Relaxed structures from a DFT study of interstitial O near the interface of amorphous Al2O3 on amorphous InGa3Zn2O8

They can include metastable forms and reference structures, such as a clean host or a free molecule. Learned potentials proposed many of the starting structures, and made any amorphous part.

A periodic cell (Al52Ga30In10O159Zn20, charge -2), relaxed in r2SCAN:
271
Lattice="11 0 0 0 11 0 0 0 25.3497" pbc="T T T"
O 7.941 9.525 0
O 5.218 6.969 0.148
Al 6.545 8.301 0.051
Ga 8.281 3.991 0.247
O 0.293 9.909 0.277
In 2.426 3.879 0.39
Zn 3.552 0.776 0.564
Zn 7.316 0.267 0.71
Ga 5.412 5.208 0.909
Ga 9.557 9.169 0.876
Ga 3.33 7.229 1.01
O 5.764 3.222 1.176
O 8.821 5.54 1.214
O 1.422 7.712 1.212
O 3.554 5.344 1.304
In 10.864 6.221 1.319
O 3.352 10.113 1.498
O 8.932 2.871 1.572
O 0.279 1.002 1.721
O 2.94 2.297 1.652
Zn 10.871 2.871 1.673
O 6.374 8.6 1.853
Zn 1.546 9.65 1.876
O 8.88 10.586 2.127
O 6.003 0.362 2.322
O 0.65 4.465 2.367
O 9.744 7.904 2.381
Ga 5.993 2.176 2.622
O 5.978 5.681 2.667
O 3.829 7.78 2.722
Zn 8.183 6.362 2.905
Ga 4.427 10.303 2.934
Ga 10.239 0.365 3.125
Zn 8.774 3.624 3.29
Ga 5.632 7.52 3.312
Ga 2.844 2.068 3.447
In 7.428 9.649 3.445
O 0.417 9.867 3.516
O 4.62 2.706 3.835
Zn 4.728 4.781 3.817
O 0.933 6.733 3.829
O 3.142 0.329 3.941
O 7.257 2.493 3.907
Ga 10.732 8.111 3.957
Ga 1.21 4.826 4.081
O 7.385 7.652 4.103
O 9.966 1.864 4.229
O 8.887 5.159 4.324
Zn 2.795 7.192 4.285
O 5.373 9.574 4.312
O 1.691 2.856 4.588
O 3.024 5.15 4.659
Zn 1.755 10.479 4.894
O 8.661 10.655 4.877
O 4.767 7.217 5.096
Ga 8.286 1.506 5.164
Ga 5.527 2.581 5.503
O 5.925 4.391 5.53
O 2.557 8.782 5.568
Zn 10.714 2.875 5.843
O 0.527 4.689 5.843
O 10.373 8.11 5.756
Ga 4.438 8.873 5.929
O 6.611 1.175 6.004
In 7.847 5.076 6.142
O 8.735 2.909 6.426
Zn 4.825 5.91 6.424
O 0.587 10.465 6.449
In 2.468 3.883 6.502
O 4.109 2.494 6.713
Zn 10.8 6.298 6.697
In 9.242 9.651 6.684
O 4.568 10.455 6.938
Ga 1.289 8.761 7.079
O 7.195 9.231 7.254
Ga 6.351 10.843 7.279
O 0.994 2.465 7.429
O 9.171 5.817 7.488
O 6.341 6.053 7.631
O 1.305 7.04 7.632
Zn 1.537 0.564 7.712
O 3.675 5.103 7.759
O 4.255 8.067 7.827
O 8.926 0.423 7.915
Ga 4.491 1.95 8.426
In 8.079 2.275 8.427
O 6.171 1.18 8.628
O 10.04 9.142 8.592
O 2.041 9.64 8.563
Zn 2.918 6.736 8.732
Ga 3.898 9.83 8.65
In 6.243 7.876 8.753
O 3.209 0.781 8.92
Ga 5.458 4.861 8.923
O 7.138 4.026 9.08
Ga 0.39 2.736 9.184
Zn 8.768 5.186 9.25
O 9.678 3.265 9.508
Ga 9.653 10.817 9.597
O 0.255 0.886 9.686
O 4.542 3.306 9.668
O 5.493 9.719 9.653
O 1.648 3.941 9.819
Ga 9.568 7.963 9.91
O 4.892 6.315 9.963
O 7.834 7.317 9.98
Zn 1.864 0.011 10.264
O 10.118 6.267 10.339
Zn 6.377 0.248 10.501
O 8.284 0.934 10.475
O 2.186 6.898 10.676
Ga 3.115 3.331 10.817
O 9.854 9.47 11.07
In 0.771 5.395 11.151
O 2.924 9.783 11.219
O 2.479 1.743 11.536
In 9.172 2.517 11.617
Zn 7.881 6.297 11.728
Ga 4.447 6.362 11.751
Ga 2.201 8.281 11.925
O 5.363 0.997 12.017
O 0.007 3.502 11.975
O 8.265 4.432 12.135
O 3.559 4.658 12.053
Zn 3.686 0.159 12.393
O 6.106 6.865 12.419
Ga 1.126 1.521 12.829
O 10.338 1.078 12.873
Ga 9.875 9.08 12.875
O 3.545 7.497 12.981
O 8.537 7.786 13.015
O 0.673 8.306 13.049
O 0.632 5.617 13.289
Ga 6.196 1.833 13.391
O 2.043 0.033 13.502
Ga 6.771 8.204 13.548
O 8.046 2.079 13.593
O 6.012 3.649 13.653
Al 0.081 4.015 13.688
Zn 4.134 4.121 13.783
Al 7.852 4.057 13.813
O 6.603 10.004 13.776
O 1.325 2.829 14.087
Al 0.734 7.018 14.302
O 9.751 9.997 14.472
Ga 9.479 0.918 14.607
O 9.574 3.981 14.604
O 7.532 5.572 14.789
Al 3.789 7.481 14.811
O 4.249 5.687 15.032
O 5.541 1.339 15.113
O 5.802 7.59 15.102
O 3.422 9.265 15.123
Al 2.076 10.455 15.151
O 2.143 6.769 15.271
Al 6.508 10.819 15.307
O 10.379 7.249 15.369
O 3.342 3.416 15.53
Al 5.923 5.767 15.635
Al 8.802 6.473 15.741
O 8.093 0.362 15.911
O 10.592 1.885 15.926
Al 1.516 2.505 15.866
Al 2.611 5.127 15.931
O 2.353 0.943 16.05
Al 10.012 8.969 15.982
O 0.751 9.633 16.049
O 0.923 4.274 16.139
O 8.313 8.197 16.096
Al 4.839 2.665 16.191
Al 9.879 3.545 16.412
O 5.876 4.098 16.485
O 5.794 9.784 16.51
Al 6.644 8.199 16.758
Al 4.137 9.33 16.763
O 9.05 5.153 16.929
O 8.165 2.838 16.971
O 4.163 7.63 17.088
O 6.763 6.354 17.181
Al 7.392 4.391 17.383
Al 8.038 1.175 17.497
O 4.411 1.924 17.696
O 2.743 5.319 17.678
O 2.987 10.182 17.661
O 1.656 2.521 17.825
Al 1.242 9.6 17.787
Al 2.79 1.002 17.955
O 10.29 9.093 18.089
O 10.396 3.448 18.231
O 6.62 0.561 18.345
Al 1.266 4.345 18.252
Al 3.014 6.986 18.258
O 1.52 7.937 18.254
O 9.458 0.785 18.477
Al 0.019 1.787 18.541
O 6.958 8.533 18.474
O 0.995 0.192 18.584
O 0.194 5.73 18.551
Al 9.557 5.054 18.98
Al 7.334 6.83 18.957
Al 10.86 7.418 18.964
O 7.611 4.766 19.096
O 9.086 6.864 19.097
Al 5.245 1.5 19.253
Al 9.543 10.217 19.338
Al 6.455 9.999 19.469
O 3.518 0.852 19.702
O 4.832 9.251 19.759
O 3.519 6.822 19.927
O 6.085 2.884 20.139
O 1.89 4.266 20.068
O 6.051 6.428 20.103
O 8.072 10.065 20.245
O 0.532 1.875 20.264
Al 1.065 0.128 20.469
Al 6.218 4.684 20.547
O 2.142 9.697 20.56
O 5.86 0.441 20.651
O 9.86 4.726 20.712
O 0.293 7.473 20.686
Al 3.831 10.337 20.74
O 10.523 10.298 20.766
Al 2.979 5.458 20.86
Al 5.029 7.731 20.925
Al 1.314 3.059 21.243
O 4.409 4.506 21.323
Al 6.681 1.799 21.508
Al 0.098 5.861 21.594
Al 1.833 8.142 21.583
O 6.393 8.644 21.674
Al 7.733 9.623 21.935
O 8.342 2.371 22.022
O 1.878 6.238 22.003
O 3.642 8.39 22.021
O 7.249 4.906 22.053
O 2.703 2.463 22.239
Al 8.918 4.247 22.18
O 1.088 0.365 22.256
O 0.45 4 22.434
O 4.007 10.993 22.495
Al 4.179 3.353 22.63
Al 10.709 10.16 22.592
O 9.196 9.064 22.741
O 5.686 2.461 22.836
O 9.797 6.088 22.8
O 5.12 6.551 22.812
O 7.197 0.146 22.867
Al 2.541 0.838 23.008
O 0.874 8.818 23.05
Al 6.586 5.88 23.426
Al 8.517 1.375 23.517
Al 5.457 10.796 23.538
Al 9.205 7.502 23.628
Al 4.303 7.885 23.624
O 10.039 0.507 23.875
O 9.268 3.828 23.987
Al 0.024 4.016 24.106
O 7.555 7.162 24.197
O 5.414 9.189 24.258
O 4.064 3.529 24.393
O 2.848 7.882 24.632
O 2.108 0.619 24.656
Al 5.775 2.65 24.728
O 6.599 4.593 24.753
Al 1.069 8.349 24.785
O 5.213 0.896 24.916
O 7.551 1.937 24.898
O 10.28 7.717 25.027
O 0.541 2.634 25.081
O 0.876 5.213 25.053
Al 0.409 0.762 25.219

A periodic cell (Al52Ga30In10O159Zn20, charge -2), relaxed in r2SCAN:
271
Lattice="11 0 0 0 11 0 0 0 25.3497" pbc="T T T"
O 8.104 9.276 0.075
Ga 8.356 3.903 0.229
O 5.73 9.976 0.168
O 0.309 9.893 0.283
In 2.537 3.94 0.432
Zn 7.235 0.111 0.63
O 5.535 7.188 0.564
Zn 3.581 0.722 0.699
Ga 5.523 5.264 0.915
Ga 3.541 7.379 0.941
Ga 9.66 9.088 0.934
O 5.734 3.253 1.205
O 8.964 5.468 1.16
In 0.009 6.21 1.21
O 1.602 7.744 1.157
O 3.67 5.495 1.259
O 8.963 2.857 1.642
O 0.316 0.998 1.746
O 2.916 2.339 1.709
Zn 10.928 2.886 1.678
O 3.227 10.245 1.842
Zn 1.444 9.67 1.895
O 8.993 10.473 2.201
O 9.928 7.782 2.334
O 6.312 0.486 2.356
O 0.718 4.503 2.37
Ga 6.12 2.233 2.633
Zn 8.309 6.464 2.708
O 6.029 5.579 2.765
O 3.983 7.903 2.751
Ga 10.278 0.384 3.136
O 7.269 8.04 3.09
Zn 8.73 3.81 3.247
Ga 5.639 7.34 3.347
Ga 2.848 2.054 3.486
Ga 3.895 9.96 3.491
In 7.308 10.052 3.486
O 0.4 9.853 3.621
Zn 4.75 4.659 3.835
O 4.663 2.642 3.859
O 0.976 6.765 3.923
O 7.304 2.627 4.008
Ga 10.72 8.099 3.978
Ga 1.264 4.863 4.091
Zn 2.829 7.191 4.238
O 2.95 0.436 4.275
O 10.035 1.851 4.292
O 8.752 5.346 4.315
O 5.448 9.782 4.45
O 1.761 2.992 4.606
O 3.113 5.262 4.682
O 2.957 8.945 5.04
O 8.622 10.734 4.995
Zn 1.613 10.385 5.117
Ga 8.329 1.593 5.197
O 5.164 7.249 5.173
Ga 5.51 2.549 5.543
O 5.902 4.357 5.616
O 10.049 8.041 5.662
Zn 10.75 2.911 5.836
O 0.525 4.729 5.848
Ga 4.604 8.868 5.986
O 6.659 1.237 6.122
In 7.825 5.034 6.195
Zn 4.798 5.885 6.415
O 8.792 2.913 6.509
In 2.456 3.895 6.529
Zn 10.748 6.356 6.599
O 4.083 2.491 6.745
In 9.143 9.623 6.712
O 0.567 10.319 6.696
O 4.537 10.466 7.012
O 7.108 9.216 7.254
Ga 6.314 10.861 7.327
O 0.978 2.468 7.447
O 9.179 5.791 7.503
O 1.333 7.065 7.511
O 6.307 6.049 7.674
Zn 1.543 0.601 7.751
O 3.642 5.118 7.766
O 4.212 8.069 7.803
Ga 0.864 8.766 7.766
O 8.9 0.299 8.095
Ga 4.465 1.943 8.449
In 8.049 2.24 8.468
O 10.129 8.879 8.494
O 6.138 1.166 8.702
Zn 2.887 6.723 8.735
Ga 3.875 9.805 8.694
In 6.184 7.855 8.791
O 3.164 0.768 8.901
Ga 5.44 4.857 8.945
O 2.035 9.568 8.89
O 7.12 4.01 9.073
Ga 0.376 2.742 9.209
Zn 8.773 5.139 9.254
O 9.659 3.24 9.537
O 0.259 0.892 9.736
O 4.508 3.309 9.676
O 5.469 9.697 9.688
O 1.618 3.953 9.84
Ga 9.603 10.948 9.803
Ga 9.516 7.915 9.926
O 4.845 6.315 9.981
O 7.787 7.343 9.995
Zn 1.922 0.054 10.365
O 10.066 6.236 10.381
Zn 6.311 0.245 10.563
O 8.214 1.012 10.575
O 2.101 6.927 10.643
Ga 3.085 3.336 10.836
O 9.805 9.483 11.001
In 0.739 5.388 11.208
O 2.993 9.797 11.315
O 2.462 1.732 11.521
In 9.172 2.593 11.68
Zn 7.853 6.31 11.736
Ga 4.433 6.368 11.786
Ga 2.2 8.291 11.916
O 5.317 1.012 12.059
O 10.992 3.541 12.075
O 8.192 4.45 12.12
O 3.536 4.667 12.053
O 6.087 6.895 12.414
Zn 3.687 0.137 12.537
O 10.295 1.026 12.805
Ga 1.075 1.494 12.79
Ga 9.856 9.112 12.853
O 3.504 7.482 12.998
O 8.511 7.834 12.965
O 0.63 8.331 13.002
O 0.663 5.647 13.304
Ga 6.191 1.836 13.412
O 1.983 0.013 13.51
Ga 6.749 8.229 13.549
O 8.036 2.085 13.61
O 5.998 3.652 13.653
Zn 4.122 4.104 13.772
Al 7.827 4.083 13.812
O 6.576 10.028 13.781
Al 0.168 4.053 13.864
O 1.389 2.761 14.017
Al 0.718 7.067 14.286
O 9.7 10.014 14.444
Ga 9.438 0.926 14.582
O 9.525 4.003 14.574
O 7.5 5.6 14.767
Al 3.77 7.513 14.86
O 4.213 5.694 15
O 5.522 1.344 15.12
O 5.788 7.599 15.093
O 3.427 9.309 15.123
Al 2.059 10.461 15.169
O 2.11 6.815 15.278
O 10.351 7.275 15.34
Al 6.484 10.824 15.328
O 3.323 3.416 15.504
Al 5.888 5.775 15.619
Al 8.786 6.476 15.717
O 10.563 1.902 15.846
Al 1.498 2.5 15.801
O 0.839 4.292 15.788
Al 2.541 5.114 15.819
O 8.074 0.358 15.924
O 2.335 0.962 16.034
Al 9.968 8.995 15.961
O 0.693 9.662 16.027
O 8.293 8.203 16.066
Al 4.812 2.673 16.185
Al 9.82 3.538 16.37
O 5.85 4.106 16.469
O 5.775 9.774 16.518
Al 6.645 8.202 16.742
Al 4.119 9.348 16.812
O 8.139 2.842 16.948
O 9.031 5.16 16.904
O 4.07 7.615 16.973
O 6.741 6.353 17.162
Al 7.369 4.399 17.363
Al 8.009 1.181 17.513
O 2.607 5.266 17.561
O 2.901 10.199 17.61
O 4.383 1.915 17.676
O 1.614 2.577 17.744
Al 1.165 9.634 17.771
Al 2.744 1.022 17.928
Al 2.863 6.946 18.068
O 10.241 9.14 18.105
O 10.398 3.469 18.179
O 1.429 7.951 18.18
O 6.608 0.566 18.369
Al 1.259 4.321 18.361
O 9.459 0.838 18.466
Al 0.007 1.81 18.549
O 6.96 8.51 18.453
O 0.978 0.232 18.571
O 0.193 5.722 18.583
Al 7.324 6.811 18.95
Al 9.54 5.038 18.976
Al 10.81 7.432 18.952
O 7.612 4.742 19.076
O 9.071 6.844 19.078
Al 5.227 1.489 19.229
Al 9.548 10.295 19.377
O 4.693 9.351 19.479
Al 6.463 9.915 19.546
O 3.424 0.927 19.686
O 3.493 6.753 19.666
O 5.98 6.357 20.01
O 6.077 2.825 20.143
O 1.94 4.222 20.062
O 0.571 1.912 20.248
O 8.086 10.248 20.287
Al 4.921 7.794 20.429
Al 1.137 0.171 20.486
Al 6.197 4.629 20.526
O 2.198 9.724 20.577
O 5.69 0.388 20.656
O 9.858 4.68 20.698
O 0.265 7.49 20.659
Al 3.897 10.454 20.708
Al 3 5.488 20.768
O 10.588 10.335 20.763
O 6.429 8.659 21.055
Al 1.414 3.01 21.285
O 4.413 4.556 21.261
Al 1.804 8.153 21.501
Al 6.597 1.718 21.574
Al 0.104 5.827 21.567
O 3.69 8.096 21.751
O 1.879 6.238 21.903
Al 7.622 9.583 21.922
O 8.312 2.304 22.02
O 7.278 4.887 21.995
Al 8.909 4.131 22.139
O 1.145 0.44 22.278
O 2.804 2.472 22.303
O 0.505 3.978 22.408
Al 10.716 10.199 22.579
O 3.978 10.811 22.551
Al 4.21 3.506 22.677
O 9.158 9.062 22.69
O 5.73 2.638 22.826
O 9.876 6.074 22.798
O 7.111 0.122 22.865
O 0.922 8.85 23.009
Al 2.634 0.825 23.1
O 5.021 6.162 23.287
Al 4.313 7.726 23.333
Al 6.667 5.762 23.435
Al 8.46 1.297 23.516
O 5.674 8.842 23.478
Al 9.286 7.498 23.599
Al 5.341 10.607 23.844
O 10.022 0.474 23.87
O 9.307 3.783 23.949
O 7.615 7.113 24.04
Al 0.073 3.978 24.076
O 4.106 3.703 24.429
O 3.034 8.014 24.55
O 2.109 0.549 24.73
O 4.832 1.141 24.679
Al 5.73 2.685 24.724
Al 1.183 8.393 24.742
O 6.714 4.578 24.826
O 7.499 1.879 24.907
O 0.987 5.162 25.002
O 10.436 7.668 24.971
Al 6.566 8.416 25.027
O 0.52 2.608 25.094
Al 0.414 0.758 25.224

A periodic cell (Al52Ga30In10O159Zn20, charge -1, net moment 1 μB), relaxed in r2SCAN:
271
Lattice="11 0 0 0 11 0 0 0 25.3497" pbc="T T T"
Ga 8.322 3.905 0.22
O 0.281 9.892 0.267
In 2.486 3.877 0.447
O 5.391 7.104 0.463
Zn 7.666 0.469 0.75
Zn 3.603 0.646 0.678
Ga 9.463 9.047 0.918
Ga 5.491 5.241 0.96
Ga 3.446 7.297 1
O 5.797 3.202 1.211
O 8.925 5.416 1.218
O 1.511 7.697 1.205
O 3.626 5.4 1.282
In 10.958 6.18 1.266
O 7.447 8.501 1.452
O 8.931 2.756 1.578
O 2.987 2.26 1.671
Zn 10.881 2.844 1.685
O 3.268 10.071 1.715
O 0.36 0.978 1.761
Zn 1.413 9.659 1.882
O 8.999 10.547 2.1
O 6.319 0.335 2.172
O 0.736 4.431 2.331
O 9.889 7.771 2.369
Ga 6.023 2.065 2.606
O 6.001 5.584 2.781
Zn 8.288 6.426 2.8
O 3.997 7.792 2.783
Ga 10.291 0.341 3.147
Zn 8.683 3.644 3.235
In 7.311 9.809 3.334
Ga 2.807 1.984 3.449
Ga 3.836 9.8 3.428
Ga 5.649 7.306 3.55
O 0.382 9.817 3.599
O 4.63 2.548 3.84
Zn 4.736 4.58 3.808
O 7.243 2.461 3.948
O 0.975 6.687 3.9
O 7.378 7.767 3.872
Ga 10.74 8.047 3.985
O 2.914 0.322 4.132
Ga 1.237 4.777 4.072
O 9.981 1.811 4.264
O 8.804 5.163 4.298
Zn 2.83 7.085 4.327
O 5.417 9.609 4.342
O 1.7 2.879 4.574
O 3.078 5.118 4.654
O 8.608 10.623 4.872
O 2.888 8.902 5.031
Zn 1.595 10.375 5.109
Ga 8.28 1.464 5.167
O 4.903 7.149 5.258
Ga 5.51 2.468 5.517
O 5.912 4.284 5.574
O 10.131 8.008 5.694
Zn 10.698 2.857 5.831
O 0.509 4.66 5.83
Ga 4.519 8.833 6.009
O 6.624 1.121 6.082
In 7.844 4.961 6.157
O 8.74 2.824 6.476
In 2.433 3.829 6.506
Zn 4.8 5.732 6.468
Zn 10.757 6.288 6.604
In 9.076 9.551 6.648
O 4.079 2.449 6.72
O 0.528 10.322 6.659
O 4.507 10.431 6.996
O 7.065 9.149 7.233
O 0.961 2.426 7.434
Ga 6.291 10.803 7.36
O 9.172 5.728 7.481
O 1.305 7.053 7.51
O 6.306 5.975 7.687
Ga 0.813 8.756 7.715
Zn 1.526 0.556 7.754
O 3.576 5.056 7.781
O 4.172 8.052 7.857
O 8.838 0.247 8.047
Ga 4.452 1.929 8.435
In 8.051 2.208 8.464
O 10.088 8.892 8.481
O 6.128 1.162 8.678
Zn 2.856 6.686 8.706
Ga 3.842 9.791 8.713
In 6.161 7.816 8.784
O 1.982 9.589 8.84
O 3.161 0.752 8.906
Ga 5.486 4.814 9.004
O 7.147 3.968 9.147
Ga 0.378 2.723 9.193
Zn 8.778 5.119 9.249
O 9.666 3.222 9.526
O 5.481 9.707 9.65
O 0.233 0.872 9.717
O 4.516 3.284 9.677
Ga 9.59 10.899 9.741
O 1.609 3.941 9.835
Ga 9.506 7.907 9.916
O 4.875 6.283 9.992
O 7.778 7.327 9.986
Zn 1.884 0.048 10.354
O 10.066 6.228 10.362
Zn 6.315 0.247 10.548
O 8.224 0.993 10.546
O 2.103 6.916 10.628
Ga 3.085 3.342 10.822
O 9.805 9.47 10.992
In 0.737 5.384 11.193
O 2.989 9.797 11.275
O 2.454 1.74 11.507
In 9.165 2.587 11.658
Zn 7.855 6.311 11.733
Ga 4.447 6.361 11.784
Ga 2.199 8.289 11.885
O 5.327 1.024 12.047
O 10.998 3.531 12.075
O 8.214 4.459 12.132
O 3.539 4.666 12.05
O 6.094 6.896 12.429
Zn 3.677 0.166 12.483
O 10.297 1.046 12.815
Ga 1.071 1.541 12.778
Ga 9.865 9.122 12.846
O 3.509 7.49 12.972
O 8.523 7.838 12.972
O 0.645 8.344 12.995
O 0.666 5.657 13.297
Ga 6.193 1.863 13.397
O 1.985 0.046 13.483
Ga 6.764 8.242 13.544
O 8.04 2.109 13.608
O 5.998 3.676 13.667
Al 0.167 4.068 13.848
Zn 4.115 4.125 13.775
Al 7.841 4.095 13.821
O 6.595 10.04 13.776
O 1.389 2.787 14.035
Al 0.73 7.079 14.277
O 9.729 10.026 14.447
Ga 9.462 0.945 14.579
O 9.545 4.026 14.592
O 7.516 5.615 14.785
Al 3.774 7.52 14.812
O 4.225 5.717 15.007
O 5.537 1.368 15.115
O 5.791 7.625 15.094
O 3.419 9.318 15.095
Al 2.053 10.486 15.129
O 2.125 6.837 15.271
O 10.367 7.294 15.339
Al 6.504 10.851 15.312
O 3.331 3.446 15.52
Al 5.9 5.803 15.622
Al 8.802 6.504 15.719
Al 1.526 2.526 15.814
O 8.094 0.388 15.91
O 10.579 1.92 15.877
O 0.864 4.316 15.851
Al 2.564 5.158 15.86
O 2.347 0.966 16.037
Al 9.994 9.008 15.959
O 0.73 9.672 16.03
O 8.304 8.225 16.085
Al 4.838 2.708 16.169
Al 9.858 3.579 16.379
O 5.866 4.139 16.478
O 5.787 9.814 16.516
Al 6.638 8.226 16.745
Al 4.123 9.37 16.743
O 9.05 5.2 16.925
O 8.163 2.888 16.959
O 4.122 7.658 17.028
O 6.743 6.386 17.177
Al 7.383 4.441 17.369
Al 8.05 1.224 17.479
O 2.664 5.325 17.61
O 2.975 10.217 17.649
O 4.403 1.964 17.667
O 1.645 2.598 17.76
Al 1.225 9.648 17.765
Al 2.779 1.046 17.917
O 10.28 9.146 18.088
O 10.42 3.497 18.189
Al 2.956 6.997 18.169
O 1.494 7.981 18.225
O 6.626 0.626 18.327
Al 1.285 4.364 18.349
O 9.463 0.842 18.474
Al 0.023 1.83 18.527
O 6.948 8.559 18.467
O 1.001 0.246 18.564
O 0.212 5.761 18.566
Al 7.34 6.856 18.944
Al 9.56 5.09 18.956
Al 10.852 7.463 18.953
O 7.612 4.809 19.087
O 9.091 6.898 19.081
Al 5.234 1.574 19.221
Al 9.554 10.275 19.339
Al 6.467 10.072 19.401
O 3.486 0.953 19.674
O 4.816 9.353 19.659
O 3.536 6.829 19.808
O 6.081 2.922 20.129
O 1.951 4.277 20.077
O 6.047 6.462 20.094
O 0.571 1.926 20.24
O 8.063 10.118 20.223
Al 1.098 0.178 20.467
Al 6.227 4.718 20.546
O 5.799 0.476 20.616
O 2.196 9.759 20.574
O 9.885 4.736 20.678
O 0.296 7.52 20.669
Al 5.001 7.845 20.696
Al 3.881 10.478 20.689
Al 3.023 5.513 20.837
O 10.548 10.354 20.756
Al 1.379 3.06 21.259
O 4.44 4.574 21.336
Al 6.662 1.822 21.5
Al 0.127 5.87 21.554
Al 1.835 8.18 21.551
O 6.358 8.635 21.607
O 3.681 8.279 21.922
Al 7.71 9.617 21.896
O 8.346 2.385 21.969
O 7.277 4.92 22.042
O 1.891 6.271 21.951
Al 8.956 4.254 22.153
O 1.119 0.421 22.261
O 2.759 2.482 22.267
O 0.483 4.005 22.412
O 4.021 10.969 22.488
Al 10.726 10.202 22.584
Al 4.206 3.429 22.664
O 9.203 9.08 22.685
O 7.183 0.168 22.812
O 5.697 2.502 22.838
O 9.84 6.087 22.76
Al 2.581 0.849 23.048
O 0.895 8.844 23.04
O 5.07 6.403 23.179
Al 8.536 1.39 23.452
Al 6.64 5.832 23.451
Al 4.306 7.909 23.528
Al 9.287 7.514 23.561
Al 5.47 10.821 23.552
O 10.048 0.519 23.846
O 9.317 3.819 23.953
Al 0.079 3.976 24.091
O 7.624 7.176 24.094
O 5.457 9.173 24.192
O 4.093 3.547 24.428
O 2.926 7.979 24.629
O 2.16 0.574 24.697
O 7.575 1.994 24.828
Al 5.747 2.642 24.758
O 6.66 4.618 24.819
Al 1.114 8.391 24.791
O 5.157 0.915 24.896
O 0.954 5.175 25.018
O 10.298 7.705 25.014
O 0.55 2.598 25.094
O 8.016 9.716 25.132
Al 0.45 0.736 25.237
Al 6.663 8.276 25.204
